Relaxed structures from a DFT study of C on O's site next to Ti on Hf's site in HfO2 (Pca21)

They can include metastable forms and reference structures, such as a clean host or a free molecule. Learned potentials proposed many of the starting structures, and made any amorphous part.

A periodic cell (CHf47O95Ti, charge +2), relaxed in HSE06:
144
Lattice="-5.245 -10.0681 5.0615 -5.245 5.0341 -10.1229 5.245 -5.0341 -10.1229" pbc="T T T"
Hf -0.12 -1.069 -17.847
O -1.364 -4.842 -16.452
O -1.382 0.113 -16.48
O -2.841 -2.706 -15.728
Hf -2.424 -6.21 -15.171
Ti -2.525 -0.791 -15.195
Hf 0.208 -3.978 -15.12
C -1.58 -2.495 -15.069
O -3.841 -5.251 -13.905
O -1.215 -4.913 -13.866
O -3.846 -0.165 -13.896
O -1.247 0.203 -13.945
O -1.913 -2.274 -13.668
O -4.543 -7.92 -13.37
O -1.917 -7.238 -13.373
O 0.698 -2.854 -13.374
O -4.525 -2.887 -13.347
Hf -0.145 -1.144 -12.667
Hf -2.78 -8.899 -12.642
Hf -0.167 -6.256 -12.607
Hf -5.425 -6.243 -12.636
Hf -2.817 -3.937 -12.617
Hf 2.452 -3.848 -12.639
Hf -2.809 1.209 -12.629
O -4.065 -10.287 -11.393
O -1.42 -9.89 -11.372
O -4.034 -5.239 -11.381
O 1.208 -5.219 -11.377
O -1.424 -4.882 -11.359
O 3.833 -4.83 -11.393
O -4.037 -0.182 -11.378
O -1.416 0.168 -11.416
O -0.758 -2.212 -10.958
O -3.337 -2.852 -10.887
O -3.324 -7.914 -10.838
O -5.962 -7.231 -10.849
O -0.701 -7.227 -10.809
O 1.906 -2.856 -10.843
O -5.959 -2.177 -10.841
O -3.337 2.179 -10.83
Hf -2.455 -11.257 -10.111
Hf -5.062 -8.889 -10.117
Hf 0.185 -8.905 -10.092
Hf -2.451 -6.229 -10.085
Hf 2.785 -6.201 -10.121
Hf -5.08 -3.861 -10.12
Hf 0.15 -3.856 -10.127
Hf -2.464 -1.17 -10.123
Hf -5.084 1.184 -10.119
O -3.844 -10.256 -8.86
O -3.834 -5.223 -8.855
O 1.409 -5.216 -8.854
O -6.46 -4.843 -8.863
O 4.027 -4.802 -8.894
O -3.845 -0.166 -8.857
O -6.468 0.202 -8.853
O -1.222 0.188 -8.876
O -1.207 -9.88 -8.842
O -1.21 -4.848 -8.848
O -1.91 -12.231 -8.304
O -4.531 -7.896 -8.318
O 0.772 -7.89 -8.254
O -7.163 -7.191 -8.303
O -1.892 -7.213 -8.285
O 3.379 -7.173 -8.269
O -4.521 -2.862 -8.326
O 0.708 -2.846 -8.332
O -7.148 -2.167 -8.316
O -1.905 -2.183 -8.344
O -4.569 2.188 -8.285
Hf -0.152 -11.216 -7.569
Hf -2.785 -8.892 -7.581
Hf 2.526 -8.902 -7.63
Hf -5.409 -6.2 -7.594
Hf -0.151 -6.203 -7.586
Hf -8.035 -3.853 -7.601
Hf -2.783 -3.867 -7.584
Hf 2.432 -3.842 -7.602
Hf -5.4 -1.189 -7.592
Hf -0.18 -1.159 -7.597
Hf -2.813 1.183 -7.585
O -4.047 -10.26 -6.337
O 1.241 -10.093 -6.302
O -1.42 -9.877 -6.309
O -9.266 -5.199 -6.333
O -4.023 -5.234 -6.325
O 1.214 -5.199 -6.326
O -1.399 -4.865 -6.318
O -6.644 -4.832 -6.33
O -3.992 -0.237 -6.328
O -1.418 0.201 -6.33
O -0.696 -12.203 -5.775
O -3.303 -7.906 -5.773
O -5.951 -7.21 -5.791
O -0.596 -7.21 -5.756
O -3.316 -2.883 -5.774
O 1.932 -2.891 -5.764
O -8.585 -2.811 -5.811
O -5.938 -2.17 -5.774
O -0.707 -2.17 -5.797
O -3.485 2.219 -5.796
Hf 0.178 -13.89 -5.095
Hf -2.47 -11.245 -5.057
Hf -5.076 -8.884 -5.054
Hf -7.675 -6.206 -5.074
Hf -5.063 -3.871 -5.056
Hf -2.439 -1.193 -5.06
Hf 0.116 -8.915 -4.971
Hf -2.44 -6.213 -5.048
Hf 0.145 -3.847 -5.043
O -3.841 -10.25 -3.801
O -1.217 -9.893 -3.789
O -9.091 -5.218 -3.822
O -3.827 -5.239 -3.794
O -6.461 -4.857 -3.794
O -1.214 -4.856 -3.784
O -3.841 -0.207 -3.777
O -1.225 0.188 -3.797
O -1.924 -12.234 -3.25
O -4.547 -7.897 -3.252
O -7.178 -7.205 -3.256
O -1.896 -7.232 -3.262
O -4.537 -2.884 -3.238
O 0.698 -2.844 -3.245
O -1.913 -2.18 -3.244
Hf -2.807 -8.893 -2.515
Hf -5.425 -6.214 -2.521
Hf -0.163 -6.218 -2.517
Hf -2.79 -3.868 -2.522
Hf -0.175 -1.159 -2.521
O -4.038 -10.265 -1.263
O -1.413 -9.891 -1.265
O -4.043 -5.225 -1.252
O -1.408 -4.849 -1.257
O -3.348 -7.892 -0.726
O -6.004 -7.234 -0.731
O -3.32 -2.865 -0.697
O -0.701 -2.144 -0.696
Hf -2.462 -11.242 0.009
Hf -5.084 -8.898 0.009
Hf -2.455 -6.22 0
O -3.842 -10.246 1.262
O -3.822 -5.227 1.283
O -4.543 -7.878 1.811

A periodic cell (CHf47O95Ti, charge -2), relaxed in HSE06:
144
Lattice="-5.245 -10.0681 5.0615 -5.245 5.0341 -10.1229 5.245 -5.0341 -10.1229" pbc="T T T"
Ti -0.102 -1.101 -17.543
O -1.431 -4.881 -16.438
O -1.447 0.152 -16.44
O -0.749 -2.222 -15.923
Hf -2.467 -6.239 -15.155
Hf 0.158 -3.858 -15.174
Hf -2.447 -1.191 -15.183
O -3.831 -5.197 -13.915
O -1.215 -4.839 -13.906
O -3.835 -0.187 -13.908
O -1.218 0.175 -13.912
O -4.514 -7.843 -13.436
O -1.905 -7.199 -13.365
O -4.541 -2.849 -13.365
O -1.918 -2.172 -13.363
O 0.685 -2.872 -13.35
Hf -2.837 -8.964 -12.639
Hf -5.409 -6.226 -12.648
Hf -0.178 -6.217 -12.642
Hf -2.793 -3.855 -12.645
Hf 2.442 -3.861 -12.646
Hf -0.169 -1.17 -12.642
Hf -2.796 1.174 -12.645
C -4.053 -10.365 -11.452
O -1.336 -9.839 -11.391
O -4.041 -5.206 -11.387
O 1.203 -5.209 -11.381
O -1.42 -4.84 -11.378
O 3.84 -4.844 -11.386
O -4.041 -0.165 -11.359
O -1.416 0.191 -11.384
O -5.965 -7.225 -10.876
O -3.343 -7.859 -10.849
O -0.694 -7.184 -10.808
O 1.911 -2.86 -10.831
O -3.331 -2.846 -10.835
O -5.951 -2.172 -10.844
O -0.712 -2.164 -10.825
O -3.325 2.178 -10.835
Hf -5.06 -8.955 -10.159
Hf -2.473 -11.214 -10.148
Hf 0.177 -8.895 -10.119
Hf -2.456 -6.216 -10.118
Hf 2.83 -6.227 -10.074
Hf -5.077 -3.856 -10.119
Hf 0.17 -3.861 -10.116
Hf -2.459 -1.154 -10.103
Hf -5.075 1.237 -10.05
O -1.221 -9.878 -8.856
O -3.834 -5.213 -8.857
O 1.41 -5.226 -8.852
O -6.452 -4.859 -8.866
O -1.202 0.184 -8.858
O -3.834 -10.261 -8.808
O 4.062 -4.858 -8.818
O -1.212 -4.837 -8.845
O -3.824 -0.145 -8.829
O -6.441 0.164 -8.846
O 3.283 -7.274 -8.382
O -1.927 -12.239 -8.262
O -4.526 -7.893 -8.296
O 0.673 -7.91 -8.291
O -7.165 -7.207 -8.312
O -1.928 -7.192 -8.298
O -4.534 -2.854 -8.315
O 0.708 -2.867 -8.307
O -7.155 -2.188 -8.325
O -1.924 -2.168 -8.304
O -4.547 2.255 -8.256
Hf -0.185 -11.252 -7.582
Hf -2.799 -8.89 -7.584
Hf 2.461 -8.883 -7.578
Hf -5.407 -6.224 -7.596
Hf -0.17 -6.214 -7.588
Hf -8.047 -3.867 -7.606
Hf -2.79 -3.861 -7.587
Hf 2.479 -3.886 -7.596
Hf -5.422 -1.18 -7.573
Hf -0.168 -1.177 -7.595
Hf -2.818 1.234 -7.554
O -9.279 -5.227 -6.384
O -4.039 -10.252 -6.306
O 1.188 -10.262 -6.313
O -1.416 -9.873 -6.317
O -4.028 -5.225 -6.326
O 1.203 -5.227 -6.322
O -6.652 -4.841 -6.338
O -1.411 -4.842 -6.318
O -4.048 -0.203 -6.317
O -1.407 0.18 -6.339
O -0.708 -12.237 -5.772
O -3.317 -7.898 -5.761
O 1.898 -7.9 -5.777
O -5.933 -7.211 -5.798
O -0.706 -7.201 -5.774
O -8.58 -2.855 -5.832
O -3.327 -2.861 -5.784
O 1.917 -2.87 -5.784
O -5.952 -2.187 -5.776
O -0.705 -2.171 -5.783
O -3.286 2.083 -5.681
Hf 0.17 -13.958 -5.053
Hf -2.446 -11.25 -5.057
Hf 0.168 -8.899 -5.056
Hf -7.691 -6.196 -5.069
Hf -2.444 -6.21 -5.05
Hf -5.073 -3.864 -5.052
Hf 0.175 -3.857 -5.062
Hf -2.462 -1.162 -5.068
Hf -5.075 -8.89 -5.048
O -9.024 -5.148 -3.924
O -3.828 -10.255 -3.792
O -1.21 -9.884 -3.788
O -3.815 -5.216 -3.792
O -6.425 -4.871 -3.805
O -1.201 -4.844 -3.788
O -3.842 -0.208 -3.785
O -1.22 0.194 -3.807
O -1.922 -12.243 -3.251
O -4.525 -7.893 -3.251
O -7.136 -7.213 -3.274
O 0.713 -2.855 -3.262
O -1.916 -2.175 -3.274
O -1.909 -7.201 -3.242
O -4.537 -2.869 -3.247
Hf -0.176 -1.168 -2.551
Hf -2.785 -8.894 -2.528
Hf -5.403 -6.199 -2.525
Hf -0.161 -6.192 -2.51
Hf -2.783 -3.85 -2.518
O -4.03 -10.256 -1.278
O -1.412 -9.875 -1.26
O -4.004 -5.233 -1.261
O -1.407 -4.837 -1.251
O -0.703 -2.177 -0.765
O -3.327 -7.895 -0.724
O -5.96 -7.211 -0.748
O -3.338 -2.85 -0.737
Hf -2.441 -11.258 -0.009
Hf -5.081 -8.889 -0.015
Hf -2.447 -6.203 0.006
O -3.839 -10.255 1.232
O -3.827 -5.216 1.267
O -4.544 -7.891 1.782

A periodic cell (CHf47O95Ti, charge -3, net moment 1 μB), relaxed in HSE06:
144
Lattice="-5.245 -10.0681 5.0615 -5.245 5.0341 -10.1229 5.245 -5.0341 -10.1229" pbc="T T T"
Hf -0.148 -1.104 -17.642
O -1.605 0.014 -16.559
O -1.437 -4.895 -16.446
O -0.768 -2.268 -15.911
Hf 0.168 -3.864 -15.169
Hf -2.458 -1.181 -15.176
Hf -2.464 -6.247 -15.144
O -1.222 0.189 -13.954
O -3.814 -5.192 -13.916
O -1.211 -4.832 -13.907
O -3.854 -0.192 -13.918
O -4.51 -7.845 -13.487
O -1.882 -7.196 -13.381
O 0.687 -2.871 -13.354
O -4.536 -2.843 -13.374
O -1.915 -2.162 -13.345
Hf 2.441 -3.85 -12.654
Hf -0.166 -1.129 -12.675
Hf -2.767 1.156 -12.683
Hf -2.878 -8.964 -12.573
Hf -5.397 -6.283 -12.583
Hf -0.186 -6.223 -12.645
Hf -2.792 -3.847 -12.649
O -1.305 -9.815 -11.39
O -4.052 -5.152 -11.391
O 1.213 -5.211 -11.383
O 3.844 -4.854 -11.421
O -1.411 -4.826 -11.382
O -4.021 -0.18 -11.385
O -1.401 0.202 -11.394
C -4.032 -10.229 -11.321
O -3.344 -7.714 -10.944
O -5.958 -7.242 -10.842
O -0.671 -7.163 -10.799
O 1.924 -2.87 -10.822
O -3.329 -2.839 -10.824
O -5.946 -2.164 -10.847
O -0.703 -2.158 -10.825
O -3.315 2.166 -10.844
Hf -2.514 -11.172 -10.152
Ti -4.868 -8.905 -10.051
Hf 0.177 -8.891 -10.122
Hf -2.451 -6.184 -10.117
Hf 2.807 -6.208 -10.116
Hf 0.168 -3.851 -10.124
Hf -5.084 -3.849 -10.114
Hf -2.444 -1.161 -10.118
Hf -5.06 1.203 -10.097
O -1.217 -9.866 -8.852
O -3.837 -5.208 -8.852
O 1.397 -5.238 -8.856
O -6.451 -4.854 -8.857
O 4.02 -4.816 -8.895
O -6.445 0.168 -8.858
O -1.204 0.186 -8.858
O -1.21 -4.812 -8.833
O -3.827 -0.184 -8.849
O -3.805 -10.295 -8.716
O 3.3 -7.263 -8.394
O -1.912 -12.252 -8.259
O 0.684 -7.905 -8.294
O -7.172 -7.189 -8.284
O -1.927 -7.192 -8.313
O -4.545 -2.861 -8.3
O 0.688 -2.856 -8.32
O -7.155 -2.19 -8.335
O -1.934 -2.16 -8.298
O -4.537 2.171 -8.296
O -4.508 -7.886 -8.229
Hf -0.194 -11.25 -7.593
Hf -2.798 -8.89 -7.566
Hf 2.453 -8.884 -7.573
Hf -5.407 -6.224 -7.587
Hf -0.186 -6.216 -7.588
Hf -8.039 -3.877 -7.62
Hf -2.799 -3.853 -7.58
Hf 2.441 -3.882 -7.592
Hf -5.427 -1.177 -7.581
Hf -0.168 -1.171 -7.592
Hf -2.811 1.203 -7.564
O -9.27 -5.23 -6.376
O -4.042 -10.256 -6.267
O 1.184 -10.265 -6.319
O -1.415 -9.883 -6.303
O -4.043 -5.225 -6.317
O 1.119 -5.207 -6.317
O -1.448 -4.852 -6.311
O -6.661 -4.843 -6.331
O -4.043 -0.212 -6.324
O -1.41 0.176 -6.339
O -0.713 -12.241 -5.783
O 1.882 -7.898 -5.79
O -5.935 -7.201 -5.772
O -0.723 -7.218 -5.774
O -8.57 -2.861 -5.842
O -3.333 -2.868 -5.769
O 1.894 -2.873 -5.781
O -5.948 -2.191 -5.783
O -0.718 -2.175 -5.792
O -3.316 -7.905 -5.731
O -3.3 2.096 -5.716
Hf 0.179 -13.939 -5.088
Hf -7.698 -6.204 -5.064
Hf 0.15 -3.856 -5.059
Hf -2.464 -1.167 -5.067
Hf -2.444 -11.251 -5.037
Hf -5.071 -8.886 -5.039
Hf 0.165 -8.916 -5.046
Hf -2.455 -6.216 -5.044
Hf -5.093 -3.87 -5.045
O -9.098 -5.216 -3.881
O -3.827 -10.255 -3.774
O -1.198 -9.901 -3.764
O -3.83 -5.223 -3.788
O -6.452 -4.884 -3.807
O -1.217 -4.85 -3.787
O -3.837 -0.215 -3.785
O -1.216 0.184 -3.82
O -7.151 -7.222 -3.266
O 0.715 -2.866 -3.258
O -1.908 -2.184 -3.274
O -1.926 -12.243 -3.229
O -4.528 -7.897 -3.232
O -1.91 -7.205 -3.232
O -4.534 -2.875 -3.242
Hf -0.165 -1.172 -2.557
Hf -2.78 -8.906 -2.515
Hf -5.419 -6.201 -2.516
Hf -0.16 -6.198 -2.522
Hf -2.789 -3.858 -2.525
O -4.037 -10.254 -1.271
O -3.992 -5.239 -1.261
O -1.394 -4.834 -1.26
O -1.417 -9.878 -1.242
O -0.695 -2.171 -0.753
O -3.32 -7.897 -0.712
O -5.963 -7.207 -0.748
O -3.329 -2.857 -0.743
Hf -2.411 -11.294 -0.004
Hf -5.082 -8.882 -0.015
Hf -2.446 -6.198 0.002
O -3.839 -10.262 1.236
O -3.827 -5.214 1.266
O -4.54 -7.894 1.787

A periodic cell (CHf47O95Ti, charge +2), relaxed in DD-r2SCAN (21.2% exact exchange):
144
Lattice="-5.2256 -10.0338 5.043 -5.2256 5.0169 -10.086 5.2256 -5.0169 -10.086" pbc="T T T"
Hf -0.123 -1.066 -17.78
O -1.354 -4.82 -16.394
O -1.372 0.118 -16.419
O -2.849 -2.707 -15.661
Hf -2.418 -6.187 -15.118
Hf 0.205 -3.967 -15.067
Ti -2.521 -0.785 -15.141
C -1.579 -2.484 -15.014
O -3.83 -5.235 -13.855
O -1.252 0.209 -13.895
O -1.216 -4.892 -13.817
O -3.841 -0.169 -13.847
O -1.906 -2.26 -13.609
O -4.532 -7.897 -13.31
O -1.916 -7.206 -13.312
O -4.511 -2.88 -13.287
O 0.689 -2.851 -13.316
Hf -2.77 -8.869 -12.597
Hf -5.403 -6.216 -12.592
Hf -0.166 -6.232 -12.562
Hf -2.802 -3.923 -12.571
Hf 2.444 -3.835 -12.594
Hf -0.145 -1.138 -12.622
Hf -2.798 1.205 -12.582
O -4.044 -10.257 -11.353
O 3.827 -4.806 -11.352
O -1.403 0.175 -11.374
O -1.407 -9.849 -11.332
O -4.01 -5.226 -11.34
O 1.211 -5.204 -11.337
O -1.41 -4.859 -11.319
O -4.014 -0.185 -11.338
O -0.75 -2.196 -10.907
O -3.306 -7.895 -10.787
O -5.934 -7.197 -10.799
O -0.692 -7.193 -10.757
O 1.905 -2.851 -10.792
O -3.318 -2.848 -10.836
O -5.93 -2.16 -10.789
O -3.318 2.165 -10.778
Hf -2.446 -11.214 -10.075
Hf -5.045 -8.859 -10.081
Hf 0.182 -8.876 -10.057
Hf 2.774 -6.176 -10.085
Hf -5.061 -3.848 -10.085
Hf 0.15 -3.843 -10.091
Hf -2.456 -1.163 -10.085
Hf -5.066 1.179 -10.083
Hf -2.444 -6.205 -10.05
O 4.004 -4.779 -8.861
O -3.838 -10.226 -8.83
O -1.21 -9.839 -8.812
O -3.827 -5.209 -8.824
O 1.397 -5.202 -8.823
O -6.443 -4.82 -8.833
O -1.213 -4.824 -8.817
O -3.838 -0.17 -8.825
O -6.451 0.206 -8.823
O -1.225 0.195 -8.844
O -1.91 -12.18 -8.263
O -4.522 -7.875 -8.276
O -7.144 -7.158 -8.261
O -4.51 -2.858 -8.284
O 0.7 -2.842 -8.29
O -7.129 -2.151 -8.274
O -1.904 -2.166 -8.301
O 0.759 -7.87 -8.212
O -1.894 -7.179 -8.243
O 3.357 -7.141 -8.227
O -4.56 2.174 -8.242
Hf -2.775 -8.862 -7.554
Hf 2.513 -8.871 -7.601
Hf -5.389 -6.175 -7.567
Hf -0.151 -6.178 -7.56
Hf -2.772 -3.854 -7.557
Hf -8.005 -3.841 -7.575
Hf 2.424 -3.828 -7.576
Hf -5.38 -1.182 -7.566
Hf -0.178 -1.151 -7.57
Hf -2.801 1.179 -7.559
Hf -0.152 -11.175 -7.542
O -4.024 -10.23 -6.315
O 1.244 -10.069 -6.279
O -1.405 -9.834 -6.288
O -9.224 -5.187 -6.312
O -4.001 -5.22 -6.303
O 1.213 -5.182 -6.306
O -6.612 -4.809 -6.309
O -1.388 -4.84 -6.296
O -3.971 -0.239 -6.306
O -1.406 0.208 -6.307
O -5.923 -7.176 -5.759
O -8.547 -2.81 -5.778
O -0.697 -2.152 -5.764
O -3.465 2.206 -5.763
O -0.686 -12.152 -5.742
O -3.286 -7.885 -5.741
O -0.591 -7.174 -5.723
O -3.298 -2.879 -5.741
O 1.932 -2.888 -5.73
O -5.91 -2.154 -5.742
Hf 0.176 -13.844 -5.076
Hf -7.648 -6.18 -5.057
Hf -2.459 -11.201 -5.04
Hf -5.057 -8.855 -5.037
Hf 0.124 -8.88 -4.958
Hf -2.432 -6.189 -5.031
Hf -5.045 -3.858 -5.038
Hf 0.142 -3.834 -5.025
Hf -2.431 -1.185 -5.041
O -3.832 -10.218 -3.788
O -1.216 -9.849 -3.779
O -9.064 -5.202 -3.81
O -3.821 -5.226 -3.781
O -6.444 -4.833 -3.782
O -1.217 -4.831 -3.771
O -3.834 -0.212 -3.764
O -1.228 0.195 -3.784
O -1.923 -12.182 -3.227
O -4.536 -7.876 -3.228
O -7.158 -7.171 -3.233
O -1.895 -7.197 -3.238
O -4.527 -2.881 -3.215
O 0.688 -2.841 -3.221
O -1.912 -2.163 -3.22
Hf -2.794 -8.863 -2.507
Hf -5.404 -6.19 -2.513
Hf -0.163 -6.193 -2.509
Hf -2.779 -3.856 -2.513
Hf -0.173 -1.152 -2.512
O -4.014 -10.234 -1.26
O -1.399 -9.85 -1.263
O -1.395 -4.825 -1.254
O -4.02 -5.212 -1.249
O -3.328 -7.872 -0.712
O -5.974 -7.2 -0.717
O -3.302 -2.862 -0.683
O -0.692 -2.128 -0.68
Hf -2.453 -11.2 0.007
Hf -5.066 -8.868 0.008
Hf -2.446 -6.195 0
O -3.836 -10.216 1.256
O -3.815 -5.212 1.277
O -4.533 -7.858 1.816

A periodic cell (CHf47O95Ti, charge -2), relaxed in DD-r2SCAN (21.2% exact exchange):
144
Lattice="-5.2256 -10.0338 5.043 -5.2256 5.0169 -10.086 5.2256 -5.0169 -10.086" pbc="T T T"
Ti -0.092 -1.092 -17.5
O -1.419 -4.861 -16.379
O -1.437 0.156 -16.383
O -0.743 -2.212 -15.856
Hf -2.46 -6.217 -15.099
Hf 0.156 -3.846 -15.121
Hf -2.436 -1.186 -15.132
O -3.825 -5.186 -13.864
O -1.22 -4.818 -13.857
O -3.829 -0.194 -13.86
O -1.221 0.178 -13.863
O -4.502 -7.825 -13.38
O -1.905 -7.168 -13.303
O 0.676 -2.87 -13.29
O -4.532 -2.848 -13.304
O -1.918 -2.158 -13.302
Hf -2.829 -8.938 -12.595
Hf -5.389 -6.204 -12.604
Hf -0.178 -6.195 -12.596
Hf 2.433 -3.852 -12.601
Hf -2.782 -3.844 -12.599
Hf -0.168 -1.165 -12.595
Hf -2.785 1.165 -12.602
C -4.036 -10.334 -11.407
O -1.326 -9.801 -11.35
O -4.019 -5.195 -11.346
O 1.208 -5.199 -11.339
O -1.406 -4.818 -11.338
O 3.833 -4.823 -11.348
O -4.018 -0.173 -11.321
O -1.403 0.195 -11.342
O -3.324 -7.84 -10.798
O -5.937 -7.194 -10.827
O -0.685 -7.152 -10.755
O 1.909 -2.859 -10.781
O -3.313 -2.846 -10.783
O -5.923 -2.158 -10.792
O -0.704 -2.151 -10.773
O -3.308 2.161 -10.786
Hf -2.466 -11.177 -10.108
Hf -5.044 -8.927 -10.121
Hf 0.175 -8.867 -10.082
Hf -2.449 -6.194 -10.083
Hf 0.168 -3.851 -10.08
Hf -5.059 -3.846 -10.083
Hf -2.452 -1.15 -10.067
Hf 2.818 -6.202 -10.038
Hf -5.058 1.227 -10.019
O -3.826 -10.232 -8.773
O -1.224 -9.84 -8.824
O -3.829 -5.202 -8.826
O 1.394 -5.214 -8.821
O -6.437 -4.837 -8.834
O -1.217 -4.815 -8.814
O 4.035 -4.829 -8.792
O -3.82 -0.153 -8.799
O -6.427 0.171 -8.814
O -1.209 0.189 -8.825
O -4.517 -7.874 -8.253
O -7.145 -7.177 -8.272
O -1.927 -7.162 -8.256
O 3.268 -7.232 -8.333
O -4.525 -2.854 -8.272
O 0.697 -2.865 -8.265
O -7.135 -2.174 -8.283
O -1.924 -2.154 -8.261
O -1.925 -12.192 -8.219
O 0.666 -7.891 -8.248
O -4.535 2.237 -8.218
Hf -0.182 -11.21 -7.555
Hf -2.788 -8.863 -7.555
Hf 2.455 -8.852 -7.55
Hf -5.388 -6.201 -7.568
Hf -0.17 -6.191 -7.561
Hf -8.016 -3.857 -7.579
Hf -2.781 -3.851 -7.559
Hf 2.468 -3.875 -7.568
Hf -0.168 -1.172 -7.566
Hf -5.402 -1.174 -7.547
Hf -2.807 1.224 -7.528
O -9.236 -5.217 -6.359
O -4.018 -10.223 -6.281
O 1.192 -10.234 -6.291
O -1.404 -9.835 -6.295
O -4.007 -5.214 -6.303
O 1.205 -5.216 -6.301
O -6.621 -4.821 -6.315
O -1.4 -4.821 -6.296
O -4.026 -0.208 -6.296
O -1.395 0.184 -6.316
O -5.908 -7.18 -5.764
O -8.541 -2.856 -5.798
O -3.311 -2.86 -5.75
O 1.914 -2.868 -5.75
O -0.7 -12.188 -5.74
O -3.301 -7.879 -5.727
O 1.895 -7.882 -5.744
O -0.699 -7.171 -5.741
O -5.925 -2.173 -5.743
O -0.697 -2.158 -5.75
O -3.267 2.067 -5.65
Hf -7.668 -6.176 -5.051
Hf 0.167 -13.912 -5.039
Hf -2.439 -11.21 -5.038
Hf -5.059 -8.862 -5.029
Hf 0.166 -8.871 -5.038
Hf -2.437 -6.188 -5.032
Hf -5.058 -3.854 -5.034
Hf 0.173 -3.848 -5.044
Hf -2.455 -1.158 -5.049
O -9.016 -5.153 -3.9
O -3.824 -10.227 -3.778
O -1.215 -9.845 -3.775
O -3.813 -5.206 -3.779
O -6.418 -4.848 -3.792
O -1.207 -4.823 -3.775
O -3.837 -0.215 -3.772
O -1.224 0.197 -3.794
O -7.117 -7.184 -3.251
O -1.923 -12.193 -3.226
O -4.516 -7.874 -3.226
O -1.91 -7.169 -3.218
O -4.528 -2.869 -3.222
O 0.703 -2.855 -3.239
O -1.916 -2.162 -3.249
Hf -2.776 -8.866 -2.519
Hf -5.386 -6.176 -2.516
Hf -0.161 -6.171 -2.503
Hf -2.774 -3.84 -2.509
Hf -0.175 -1.164 -2.541
O -4.008 -10.228 -1.273
O -1.399 -9.836 -1.257
O -3.983 -5.222 -1.257
O -1.393 -4.815 -1.246
O -3.308 -7.877 -0.708
O -5.931 -7.18 -0.733
O -3.318 -2.849 -0.721
O -0.695 -2.162 -0.75
Hf -2.433 -11.218 -0.01
Hf -5.063 -8.862 -0.015
Hf -2.439 -6.181 0.006
O -3.833 -10.228 1.228
O -3.82 -5.203 1.263
O -4.533 -7.872 1.789
